Relaxed structures from a DFT study of these cases:
- (tert-butyl)(dimethylamino)dimethylsilane adsorbed on amorphous Al2O3 with 7.2 OH per nm²
- the reaction O-H* + SiMe2(tBu)(NMe2) → O-SiMe2(tBu)* + HNMe2 (SiMe2(tBu)(NMe2) = (tert-butyl)(dimethylamino)dimethylsilane) on amorphous Al2O3 with 7.2 OH per nm²
- the reaction SiMe2(tBu)(NMe2) → SiMe2(tBu)* + NMe2* (SiMe2(tBu)(NMe2) = (tert-butyl)(dimethylamino)dimethylsilane) on amorphous Al2O3 with 7.2 OH per nm²

They can include metastable forms and reference structures, such as a clean host or a free molecule. Learned potentials proposed many of the starting structures, and made any amorphous part.

A slab (Al36C8H35NO61Si), relaxed in r2SCAN+rVV10 with the first 52 atoms held:
142
Lattice="10.3634 0 0 -0.0736 10.699 0 0 0 32.5" pbc="T T F"
H 0.559 4.656 6
H 9.607 0.713 6.198
H 5.632 10.403 6.731
O 0.467 5.129 6.828
O 9.748 10.666 6.761
H 9.216 6.821 7.071
O 5.081 10.394 7.52
H 5.85 3.325 7.611
H 1.074 0.032 7.696
O 8.667 6.339 7.703
O 9.895 2.857 7.856
O 7.309 9.059 7.923
O 7.394 1.112 8.008
O 5.21 2.731 8.013
O 2.407 3.369 8.13
Al 9.449 4.684 8.081
Al 1.776 5.05 8.104
O 2.843 6.349 8.106
Al 8.641 10.293 8.097
O 1.708 0.529 8.281
Al 1.059 2.227 8.485
Al 5.694 1.061 8.626
O 7.882 4.029 8.639
O 9.609 8.793 8.656
Al 8.473 2.212 8.85
Al 5.698 9.097 8.78
Al 8.071 7.672 8.858
O 3.776 9.044 9.201
Al 3.864 3.176 9.336
O 0.419 4.942 9.326
O 9.387 0.712 9.424
Al 3.141 7.388 9.432
O 4.031 1.361 9.509
O 6.329 7.542 9.528
Al 2.936 10.63 9.5
O 5.972 10.427 9.972
Al 6.879 4.149 10.114
O 0.801 2.328 10.245
O 5.134 4.168 10.174
Al 10.305 8.272 10.16
O 1.593 7.613 10.329
O 9.011 7.104 10.36
O 7.605 2.534 10.503
O 2.728 4.054 10.619
Al 0.226 0.58 10.739
O 4.096 6.629 10.674
Al 0.954 4.024 10.782
O 1.936 10.629 10.955
O 7.274 5.504 11.122
Al 5.875 6.843 11.183
O 9.971 9.604 11.252
Al 4.009 4.947 11.604
Al 5.888 10.119 11.64
Al 8.893 5.931 11.699
O 10.055 4.549 11.95
Al 8.017 1.814 12.087
Al 1.991 7.268 12.082
O 9.741 1.32 12.217
O 6.374 8.447 12.191
O 4.388 10.531 12.495
O 6.888 0.551 12.578
O 2.481 5.652 12.573
O 5.234 5.974 12.62
O 0.272 7.424 12.666
Al 2.551 10.4 12.691
O 4.521 3.564 12.755
Al 10.096 9.126 12.897
O 2.729 8.537 13.063
O 7.643 3.122 13.18
O 2.316 1.423 13.33
O 8.616 5.922 13.512
O 0.871 10.231 13.544
Al 0.391 1.211 13.726
Al 3.497 2.593 13.824
Al 6.017 3.331 13.766
Al 9.676 4.351 13.813
Al 7.066 8.503 13.87
Al 5.351 0.232 14.032
O 8.816 8.61 13.954
O 0.326 2.926 14.3
Al 2.271 5.357 14.316
Al 5.129 6.142 14.323
O 5.078 1.911 14.481
O 0.549 5.509 14.54
Al 9.963 7.037 14.455
H 1.243 3.251 14.641
O 2.663 3.754 14.805
O 6.491 7.144 14.809
O 6.615 9.981 14.784
O 6.053 4.714 14.898
O 3.497 6.576 14.885
Al 2.85 8.338 14.932
O 3.891 9.974 14.898
O 9.391 0.952 14.958
Al 7.643 5.631 15.088
O 0.989 8.039 15.178
O 8.648 4.136 15.351
Al 8.018 10.672 15.66
Al 9.054 2.504 15.919
O 8.858 6.74 15.943
H 3.888 10.074 15.865
H 0.866 8.303 16.098
H 8.572 7.59 16.335
H 3.692 1.407 16.41
O 7.526 1.544 16.372
O 2.996 8.604 16.706
O 8.5 9.428 16.781
H 5.108 4.058 16.938
H 6.829 1.669 17.079
H 2.257 2.044 17.206
O 10.058 2.517 17.322
H 3.136 7.836 17.26
C 3.18 1.483 17.372
H 9.113 9.673 17.476
H 0.034 3.357 17.63
H 2.9 0.479 17.7
H 3.718 4.663 17.827
C 4.654 4.106 17.929
H 4.963 10.349 17.968
H 6.703 10.336 18.282
C 5.819 0.049 18.616
N 5.853 1.514 18.559
Si 4.302 2.383 18.554
H 5.313 4.679 18.584
H 7.891 1.688 19.083
C 6.911 2.027 19.435
H 6.917 3.118 19.425
H 1.432 2.253 19.456
H 1.976 3.932 19.552
H 5.563 10.373 19.631
C 2.016 2.958 20.051
H 2.992 0.345 20.296
C 3.463 2.486 20.264
H 6.788 1.69 20.473
H 4.164 4.495 20.774
C 3.438 1.11 20.938
H 1.517 3.071 21.021
H 4.442 0.777 21.211
C 4.166 3.485 21.191
H 5.202 3.207 21.392
H 2.845 1.152 21.86
H 3.646 3.528 22.155

A slab (Al36C8H35NO61Si), relaxed in r2SCAN+rVV10 with the first 52 atoms held:
142
Lattice="10.3634 0 0 -0.0736 10.699 0 0 0 32.5" pbc="T T F"
H 0.559 4.656 6
H 9.607 0.713 6.198
H 5.632 10.403 6.731
O 0.467 5.129 6.828
O 9.748 10.666 6.761
H 9.216 6.821 7.071
O 5.081 10.394 7.52
H 5.85 3.325 7.611
H 1.074 0.032 7.696
O 8.667 6.339 7.703
O 9.895 2.857 7.856
O 7.309 9.059 7.923
O 7.394 1.112 8.008
O 5.21 2.731 8.013
O 2.407 3.369 8.13
Al 9.449 4.684 8.081
Al 1.776 5.05 8.104
O 2.843 6.349 8.106
Al 8.641 10.293 8.097
O 1.708 0.529 8.281
Al 1.059 2.227 8.485
Al 5.694 1.061 8.626
O 7.882 4.029 8.639
O 9.609 8.793 8.656
Al 8.473 2.212 8.85
Al 5.698 9.097 8.78
Al 8.071 7.672 8.858
O 3.776 9.044 9.201
Al 3.864 3.176 9.336
O 0.419 4.942 9.326
O 9.387 0.712 9.424
Al 3.141 7.388 9.432
O 4.031 1.361 9.509
O 6.329 7.542 9.528
Al 2.936 10.63 9.5
O 5.972 10.427 9.972
Al 6.879 4.149 10.114
O 0.801 2.328 10.245
O 5.134 4.168 10.174
Al 10.305 8.272 10.16
O 1.593 7.613 10.329
O 9.011 7.104 10.36
O 7.605 2.534 10.503
O 2.728 4.054 10.619
Al 0.226 0.58 10.739
O 4.096 6.629 10.674
Al 0.954 4.024 10.782
O 1.936 10.629 10.955
O 7.274 5.504 11.122
Al 5.875 6.843 11.183
O 9.971 9.604 11.252
Al 4.009 4.947 11.604
Al 5.896 10.12 11.646
Al 8.892 5.929 11.718
O 10.059 4.544 11.956
Al 8.023 1.828 12.092
Al 1.989 7.278 12.076
O 9.739 1.33 12.186
O 6.366 8.438 12.201
O 4.388 10.542 12.499
O 6.874 0.575 12.589
O 2.471 5.65 12.561
O 5.236 5.976 12.623
O 0.284 7.446 12.666
Al 2.551 10.398 12.68
O 4.516 3.592 12.794
Al 10.103 9.144 12.907
O 2.756 8.529 13.062
O 7.665 3.129 13.21
O 2.302 1.458 13.289
O 8.625 5.957 13.514
O 0.9 10.252 13.515
Al 0.39 1.249 13.686
Al 3.519 2.557 13.787
Al 6.04 3.352 13.796
Al 9.593 4.368 13.854
Al 7.061 8.429 13.881
Al 5.358 0.224 14.035
O 8.805 8.649 13.961
Al 2.229 5.393 14.286
Al 5.149 6.133 14.323
O 0.185 2.906 14.387
Al 9.916 7.02 14.422
O 5.069 1.911 14.5
O 0.534 5.51 14.565
H 1.58 3.343 14.777
O 2.558 3.706 14.784
O 6.592 9.931 14.768
O 9.421 0.83 14.857
O 5.99 4.693 14.949
O 3.485 6.537 14.875
O 6.469 7.132 14.901
Al 2.842 8.334 14.926
O 3.863 10.007 14.907
O 0.978 8.049 15.149
O 8.62 4.156 15.449
Al 8.057 10.601 15.549
Al 7.549 5.606 15.568
Al 9.214 2.469 15.745
H 3.868 10.104 15.874
O 8.895 6.831 15.958
H 0.766 8.448 16.001
O 7.594 1.518 16.194
H 8.666 7.707 16.338
O 3.052 8.581 16.686
H 6.892 1.749 16.798
O 8.552 9.455 16.765
H 5.973 3.641 16.912
H 4.84 5.757 17.03
O 9.999 2.308 17.293
H 2.844 7.854 17.273
H 0.531 2.628 17.401
H 5.729 7.239 17.405
H 9.1 9.817 17.466
N 6.862 5.437 17.582
C 5.584 6.201 17.694
C 6.541 3.996 17.772
H 10.144 6.047 17.771
H 7.469 3.433 17.869
H 9.741 4.374 18.141
H 7.66 8.286 18.314
C 9.724 5.394 18.534
H 5.941 3.851 18.672
H 5.187 6.16 18.712
Si 7.994 5.901 18.973
C 7.769 7.73 19.243
H -0.008 5.423 19.425
H 8.643 8.13 19.762
H 6.895 7.937 19.866
H 7.309 2.917 20.123
H 8.986 3.401 20.346
H 5.402 4.607 20.476
C 7.555 5.041 20.64
C 7.967 3.563 20.704
C 6.096 5.182 21.091
H 5.763 6.224 21.09
H 9.481 5.752 21.453
H 7.921 3.218 21.743
C 8.414 5.795 21.68
H 8.127 6.844 21.771
H 5.994 4.813 22.118
H 8.272 5.328 22.661

A slab (Al36C8H35NO61Si), relaxed in r2SCAN+rVV10 with the first 52 atoms held:
142
Lattice="10.3634 0 0 -0.0736 10.699 0 0 0 32.5" pbc="T T F"
H 0.559 4.656 6
H 9.607 0.713 6.198
H 5.632 10.403 6.731
O 0.467 5.129 6.828
O 9.748 10.666 6.761
H 9.216 6.821 7.071
O 5.081 10.394 7.52
H 5.85 3.325 7.611
H 1.074 0.032 7.696
O 8.667 6.339 7.703
O 9.895 2.857 7.856
O 7.309 9.059 7.923
O 7.394 1.112 8.008
O 5.21 2.731 8.013
O 2.407 3.369 8.13
Al 9.449 4.684 8.081
Al 1.776 5.05 8.104
O 2.843 6.349 8.106
Al 8.641 10.293 8.097
O 1.708 0.529 8.281
Al 1.059 2.227 8.485
Al 5.694 1.061 8.626
O 7.882 4.029 8.639
O 9.609 8.793 8.656
Al 8.473 2.212 8.85
Al 5.698 9.097 8.78
Al 8.071 7.672 8.858
O 3.776 9.044 9.201
Al 3.864 3.176 9.336
O 0.419 4.942 9.326
O 9.387 0.712 9.424
Al 3.141 7.388 9.432
O 4.031 1.361 9.509
O 6.329 7.542 9.528
Al 2.936 10.63 9.5
O 5.972 10.427 9.972
Al 6.879 4.149 10.114
O 0.801 2.328 10.245
O 5.134 4.168 10.174
Al 10.305 8.272 10.16
O 1.593 7.613 10.329
O 9.011 7.104 10.36
O 7.605 2.534 10.503
O 2.728 4.054 10.619
Al 0.226 0.58 10.739
O 4.096 6.629 10.674
Al 0.954 4.024 10.782
O 1.936 10.629 10.955
O 7.274 5.504 11.122
Al 5.875 6.843 11.183
O 9.971 9.604 11.252
Al 4.009 4.947 11.604
Al 5.886 10.117 11.64
Al 8.895 5.934 11.701
O 10.054 4.546 11.952
Al 8.014 1.816 12.088
Al 1.985 7.265 12.082
O 9.741 1.326 12.211
O 6.373 8.448 12.195
O 4.388 10.528 12.498
O 6.884 0.552 12.578
O 2.478 5.65 12.572
O 5.231 5.975 12.623
O 0.259 7.41 12.652
Al 2.551 10.398 12.687
O 4.516 3.566 12.757
Al 10.099 9.116 12.898
O 2.722 8.536 13.066
O 7.633 3.126 13.174
O 2.314 1.424 13.328
O 8.609 5.918 13.513
O 0.873 10.228 13.538
Al 0.392 1.209 13.715
Al 3.496 2.591 13.823
Al 6.012 3.34 13.771
Al 9.67 4.35 13.811
Al 7.064 8.507 13.876
Al 5.362 0.233 14.032
O 8.815 8.605 13.957
O 0.321 2.922 14.313
Al 2.267 5.355 14.314
Al 5.119 6.151 14.327
O 5.08 1.912 14.48
O 0.546 5.509 14.539
Al 9.946 7.028 14.456
H 1.245 3.249 14.644
O 2.657 3.75 14.807
O 6.485 7.147 14.81
O 6.631 9.993 14.792
O 9.398 0.94 14.931
O 6.035 4.718 14.911
O 3.481 6.582 14.887
Al 2.829 8.345 14.938
O 3.908 9.967 14.906
Al 7.633 5.622 15.089
O 0.955 8.048 15.163
O 8.642 4.123 15.342
Al 8.046 10.666 15.674
Al 9.103 2.497 15.906
O 8.845 6.724 15.944
H 3.907 10.086 15.871
H 0.733 8.51 15.981
H 8.571 7.574 16.346
O 7.608 1.526 16.43
H 3.986 1.668 16.505
O 2.956 8.645 16.698
O 8.563 9.398 16.755
H 6.974 1.717 17.194
H 2.803 0.645 17.35
O 10.105 2.54 17.311
H 2.787 7.912 17.289
H 0.31 3.3 17.437
H 5.064 3.642 17.416
C 3.502 1.479 17.464
H 5.767 9.919 17.475
H 8.902 9.648 17.616
H 2.91 2.364 17.705
H 6.751 4.038 17.753
C 5.842 3.595 18.178
C 5.413 10.064 18.5
N 6.115 2.208 18.555
H 4.644 9.308 18.666
Si 4.771 1.07 18.765
H 5.542 4.211 19.036
H 8.137 2.541 19.059
H 6.25 9.849 19.167
C 7.223 2.146 19.514
H 1.904 0.945 19.696
H 7.417 1.111 19.801
H 2.621 10.105 20.048
H 3.129 3.162 20.113
C 2.587 0.442 20.384
H 7.011 2.721 20.425
C 3.943 1.16 20.476
C 3.706 2.623 20.869
H 4.647 3.158 21.019
H 4.875 10.12 21.34
H 2.111 0.42 21.371
C 4.786 0.478 21.56
H 5.764 0.95 21.682
H 3.144 2.676 21.809
H 4.272 0.539 22.526

A slab (Al36C8H35NO61Si), relaxed in r2SCAN+rVV10 with the first 52 atoms held:
142
Lattice="10.3634 0 0 -0.0736 10.699 0 0 0 32.5" pbc="T T F"
H 0.559 4.656 6
H 9.607 0.713 6.198
H 5.632 10.403 6.731
O 0.467 5.129 6.828
O 9.748 10.666 6.761
H 9.216 6.821 7.071
O 5.081 10.394 7.52
H 5.85 3.325 7.611
H 1.074 0.032 7.696
O 8.667 6.339 7.703
O 9.895 2.857 7.856
O 7.309 9.059 7.923
O 7.394 1.112 8.008
O 5.21 2.731 8.013
O 2.407 3.369 8.13
Al 9.449 4.684 8.081
Al 1.776 5.05 8.104
O 2.843 6.349 8.106
Al 8.641 10.293 8.097
O 1.708 0.529 8.281
Al 1.059 2.227 8.485
Al 5.694 1.061 8.626
O 7.882 4.029 8.639
O 9.609 8.793 8.656
Al 8.473 2.212 8.85
Al 5.698 9.097 8.78
Al 8.071 7.672 8.858
O 3.776 9.044 9.201
Al 3.864 3.176 9.336
O 0.419 4.942 9.326
O 9.387 0.712 9.424
Al 3.141 7.388 9.432
O 4.031 1.361 9.509
O 6.329 7.542 9.528
Al 2.936 10.63 9.5
O 5.972 10.427 9.972
Al 6.879 4.149 10.114
O 0.801 2.328 10.245
O 5.134 4.168 10.174
Al 10.305 8.272 10.16
O 1.593 7.613 10.329
O 9.011 7.104 10.36
O 7.605 2.534 10.503
O 2.728 4.054 10.619
Al 0.226 0.58 10.739
O 4.096 6.629 10.674
Al 0.954 4.024 10.782
O 1.936 10.629 10.955
O 7.274 5.504 11.122
Al 5.875 6.843 11.183
O 9.971 9.604 11.252
Al 4.009 4.947 11.604
Al 5.886 10.118 11.64
Al 8.892 5.932 11.7
O 10.054 4.548 11.95
Al 8.015 1.814 12.087
Al 1.99 7.267 12.083
O 9.74 1.32 12.215
O 6.373 8.449 12.195
O 4.386 10.531 12.493
O 6.886 0.552 12.576
O 2.478 5.649 12.57
O 5.235 5.972 12.62
O 0.271 7.422 12.666
Al 2.549 10.397 12.692
O 4.516 3.568 12.76
Al 10.092 9.123 12.897
O 2.732 8.534 13.063
O 7.64 3.123 13.18
O 2.309 1.423 13.328
O 8.614 5.922 13.511
O 0.871 10.225 13.541
Al 0.386 1.203 13.724
Al 3.491 2.591 13.823
Al 6.015 3.333 13.771
Al 9.671 4.354 13.81
Al 7.065 8.511 13.877
Al 5.343 0.232 14.033
O 8.815 8.604 13.954
O 0.31 2.918 14.311
Al 2.269 5.353 14.314
Al 5.13 6.143 14.322
O 5.075 1.911 14.478
O 0.547 5.507 14.539
Al 9.961 7.037 14.456
H 1.235 3.245 14.647
O 2.646 3.744 14.805
O 6.49 7.146 14.808
O 6.612 9.994 14.79
O 6.051 4.716 14.906
O 3.496 6.568 14.879
Al 2.851 8.334 14.932
O 3.873 9.982 14.897
O 9.387 0.935 14.953
Al 7.644 5.632 15.088
O 0.99 8.037 15.178
O 8.651 4.139 15.349
Al 8.005 10.688 15.686
Al 9.101 2.508 15.898
O 8.856 6.743 15.944
H 3.863 10.109 15.861
H 0.883 8.276 16.107
H 8.562 7.593 16.332
O 7.569 1.573 16.404
H 3.991 1.465 16.491
O 3 8.577 16.704
O 8.451 9.426 16.799
H 6.918 1.777 17.14
H 5.069 4.309 17.054
H 3.148 7.802 17.245
O 10.143 2.537 17.278
H 2.483 1.629 17.394
C 3.541 1.357 17.479
H 0.205 3.371 17.483
H 9.062 9.645 17.504
H 3.398 4.481 17.563
H 3.584 0.309 17.786
C 4.405 4.249 17.92
Si 4.426 2.522 18.63
H 4.697 5.016 18.641
N 6.132 2.025 18.688
H 6.923 3.98 18.755
H 7.416 0.371 18.914
H 8.125 2.689 18.868
H 5.623 10.665 18.861
C 6.419 0.695 19.231
C 7.121 2.995 19.179
H 1.581 2.833 19.407
H 2.393 4.327 19.912
H 2.572 0.57 20.051
C 2.227 3.278 20.17
H 6.4 0.681 20.329
C 3.549 2.508 20.322
H 7.115 3.082 20.272
C 3.219 1.079 20.77
H 4.114 0.469 20.907
H 1.675 3.255 21.117
H 4.704 4.199 21.108
C 4.403 3.188 21.397
H 5.309 2.618 21.613
H 2.689 1.103 21.73
H 3.837 3.27 22.333

A slab (Al36C8H35NO61Si), relaxed in r2SCAN+rVV10 with the first 52 atoms held:
142
Lattice="10.3634 0 0 -0.0736 10.699 0 0 0 32.5" pbc="T T F"
H 0.559 4.656 6
H 9.607 0.713 6.198
H 5.632 10.403 6.731
O 0.467 5.129 6.828
O 9.748 10.666 6.761
H 9.216 6.821 7.071
O 5.081 10.394 7.52
H 5.85 3.325 7.611
H 1.074 0.032 7.696
O 8.667 6.339 7.703
O 9.895 2.857 7.856
O 7.309 9.059 7.923
O 7.394 1.112 8.008
O 5.21 2.731 8.013
O 2.407 3.369 8.13
Al 9.449 4.684 8.081
Al 1.776 5.05 8.104
O 2.843 6.349 8.106
Al 8.641 10.293 8.097
O 1.708 0.529 8.281
Al 1.059 2.227 8.485
Al 5.694 1.061 8.626
O 7.882 4.029 8.639
O 9.609 8.793 8.656
Al 8.473 2.212 8.85
Al 5.698 9.097 8.78
Al 8.071 7.672 8.858
O 3.776 9.044 9.201
Al 3.864 3.176 9.336
O 0.419 4.942 9.326
O 9.387 0.712 9.424
Al 3.141 7.388 9.432
O 4.031 1.361 9.509
O 6.329 7.542 9.528
Al 2.936 10.63 9.5
O 5.972 10.427 9.972
Al 6.879 4.149 10.114
O 0.801 2.328 10.245
O 5.134 4.168 10.174
Al 10.305 8.272 10.16
O 1.593 7.613 10.329
O 9.011 7.104 10.36
O 7.605 2.534 10.503
O 2.728 4.054 10.619
Al 0.226 0.58 10.739
O 4.096 6.629 10.674
Al 0.954 4.024 10.782
O 1.936 10.629 10.955
O 7.274 5.504 11.122
Al 5.875 6.843 11.183
O 9.971 9.604 11.252
Al 4.009 4.947 11.604
Al 5.911 10.123 11.647
Al 8.892 5.938 11.705
O 10.03 4.528 11.94
Al 8.039 1.831 12.086
Al 1.985 7.263 12.074
O 9.757 1.331 12.208
O 6.372 8.437 12.207
O 4.403 10.54 12.493
O 6.895 0.583 12.584
O 2.468 5.642 12.561
O 5.239 5.969 12.626
O 0.263 7.421 12.642
Al 2.567 10.397 12.679
O 4.538 3.562 12.763
Al 10.103 9.119 12.902
O 2.744 8.532 13.041
O 7.709 3.15 13.214
O 2.315 1.444 13.326
O 8.59 5.962 13.492
O 0.902 10.224 13.517
Al 0.425 1.209 13.694
Al 3.506 2.602 13.837
Al 6.044 3.357 13.771
Al 9.5 4.363 13.808
Al 7.054 8.422 13.893
Al 5.359 0.227 14.036
O 8.801 8.653 13.969
Al 2.223 5.343 14.297
Al 5.121 6.122 14.327
O 0.224 2.921 14.356
Al 9.91 6.982 14.405
O 5.102 1.915 14.497
O 0.501 5.465 14.52
H 1.137 3.28 14.656
O 2.627 3.743 14.807
O 6.612 9.944 14.773
O 9.462 0.875 14.903
O 3.464 6.568 14.855
O 6.444 7.125 14.916
Al 2.818 8.335 14.902
O 3.875 9.999 14.887
O 5.979 4.681 14.962
O 0.952 8.016 15.118
O 8.596 4.134 15.442
Al 7.503 5.592 15.585
Al 8.094 10.585 15.553
Al 9.177 2.473 15.831
O 8.896 6.788 15.94
H 0.729 8.459 15.945
H 3.845 10.103 15.853
O 7.645 1.481 16.287
H 8.693 7.673 16.31
H 6.801 1.77 16.636
H 5.35 3.032 16.67
O 2.957 8.653 16.659
O 8.607 9.434 16.765
H 4.061 6.156 16.989
O 10.099 2.426 17.295
H 2.747 7.942 17.263
H 0.49 3.007 17.382
H 6.176 7.558 17.374
H 9.139 9.801 17.474
N 6.993 5.604 17.676
C 5.37 3.033 17.76
H 9.106 5.493 17.853
C 4.043 5.781 18.012
H 7.823 7.539 18.006
H 4.421 2.61 18.097
H 3.146 5.163 18.111
C 6.855 7.05 18.056
H 6.162 2.391 18.152
H 8.282 3.983 18.227
C 8.227 5.066 18.335
Si 5.542 4.76 18.423
H 3.946 6.637 18.683
H 6.488 7.158 19.077
H 8.238 5.327 19.394
H 3.832 3.296 20.227
C 5.628 4.577 20.341
H 6.255 2.476 20.37
H 7.597 3.604 20.558
H 3.478 4.995 20.568
C 4.19 4.188 20.747
C 6.548 3.435 20.801
H 5.341 6.686 20.875
H 7.022 6.15 20.993
C 5.985 5.841 21.132
H 4.173 3.964 21.819
H 6.475 3.332 21.889
H 5.848 5.646 22.202

A slab (Al36C6H28O61Si), relaxed in r2SCAN+rVV10 with the first 52 atoms held:
132
Lattice="10.3634 0 0 -0.0736 10.699 0 0 0 32.5" pbc="T T F"
H 0.559 4.656 6
H 9.607 0.713 6.199
H 5.632 10.403 6.731
O 0.467 5.129 6.829
O 9.748 10.666 6.761
H 9.216 6.821 7.071
O 5.081 10.394 7.52
H 5.85 3.325 7.611
H 1.074 0.032 7.696
O 8.667 6.339 7.703
O 9.895 2.857 7.856
O 7.309 9.059 7.923
O 7.394 1.112 8.008
O 5.21 2.731 8.013
O 2.407 3.369 8.13
Al 9.449 4.684 8.081
Al 1.776 5.05 8.104
O 2.843 6.349 8.106
Al 8.641 10.293 8.097
O 1.708 0.529 8.281
Al 1.059 2.227 8.485
Al 5.694 1.061 8.626
O 7.882 4.029 8.639
O 9.609 8.793 8.656
Al 8.473 2.212 8.85
Al 5.698 9.097 8.78
Al 8.071 7.672 8.858
O 3.776 9.044 9.201
Al 3.864 3.176 9.336
O 0.419 4.942 9.326
O 9.387 0.712 9.424
Al 3.141 7.388 9.432
O 4.031 1.361 9.509
O 6.329 7.542 9.528
Al 2.936 10.63 9.5
O 5.972 10.427 9.972
Al 6.879 4.149 10.114
O 0.801 2.328 10.245
O 5.134 4.168 10.174
Al 10.305 8.272 10.16
O 1.593 7.613 10.329
O 9.011 7.104 10.36
O 7.605 2.534 10.503
O 2.728 4.054 10.619
Al 0.226 0.58 10.739
O 4.096 6.629 10.674
Al 0.954 4.024 10.781
O 1.936 10.629 10.955
O 7.274 5.504 11.122
Al 5.875 6.843 11.183
O 9.971 9.604 11.252
Al 4.009 4.947 11.604
Al 5.884 10.116 11.64
Al 8.894 5.937 11.703
O 10.051 4.544 11.949
Al 8.01 1.813 12.087
Al 1.984 7.263 12.082
O 9.738 1.328 12.203
O 6.373 8.453 12.208
O 4.389 10.529 12.502
O 6.883 0.547 12.58
O 2.477 5.648 12.57
O 5.234 5.973 12.623
O 0.257 7.403 12.647
Al 2.552 10.396 12.688
O 4.506 3.571 12.761
Al 10.097 9.11 12.897
O 2.72 8.535 13.064
O 7.627 3.131 13.164
O 2.311 1.421 13.326
O 8.605 5.91 13.516
O 0.869 10.226 13.537
Al 0.386 1.204 13.702
Al 3.497 2.584 13.827
Al 6.009 3.351 13.762
Al 9.661 4.345 13.801
Al 7.07 8.523 13.895
Al 5.37 0.235 14.036
O 8.819 8.592 13.956
O 0.312 2.912 14.315
Al 2.265 5.35 14.313
Al 5.125 6.158 14.328
O 5.09 1.916 14.471
O 0.543 5.498 14.531
Al 9.945 7.02 14.455
H 1.253 3.246 14.63
O 2.631 3.734 14.802
O 6.488 7.155 14.817
O 6.657 10.025 14.821
O 9.362 0.946 14.902
O 6.036 4.721 14.912
O 3.483 6.574 14.882
Al 2.831 8.339 14.936
O 3.916 9.971 14.908
Al 7.636 5.612 15.103
O 0.958 8.038 15.154
O 8.641 4.1 15.336
Al 8.069 10.676 15.731
Al 9.204 2.502 15.883
O 8.853 6.709 15.947
H 3.909 10.074 15.877
H 0.753 8.468 15.994
H 8.586 7.557 16.357
O 7.75 1.505 16.666
H 4.608 1.704 16.7
O 2.951 8.642 16.687
O 8.616 9.38 16.758
O 10.297 2.547 17.211
H 0.653 3.179 17.214
H 5.703 10.061 17.182
H 2.845 7.913 17.297
H 6.442 4.085 17.542
H 8.982 9.607 17.615
C 4.414 1.723 17.773
H 3.459 1.215 17.959
H 4.288 2.771 18.057
Si 7.215 1.85 18.237
H 8.091 4.164 18.202
C 5.503 10.253 18.241
C 7.105 3.709 18.327
H 4.537 9.789 18.463
C 5.534 1.05 18.573
H 6.27 9.725 18.812
H 9.475 1.403 19.086
H 6.705 4.036 19.29
C 8.468 1.172 19.44
H 8.369 0.092 19.577
C 5.227 1.205 20.071
H 4.24 0.781 20.288
H 8.342 1.628 20.424
H 5.204 2.254 20.38
H 5.955 0.684 20.696
